Relaxed crystal structures

InAsS3 (Cmc21), relaxed in HSE06+D3:
{"group": "Cmc2_1", "cell": {"a": 3.651, "b": 18.194, "c": 6.237}, "sites": [["In", "4a", 0, 0.1617, 0], ["As", "4a", 0, 0.3547, 0.0004], ["S", "4a", 0, 0.0782, 0.344], ["S", "4a", 0, 0.2506, 0.6499], ["S", "4a", 0, 0.4168, 0.3208]]}
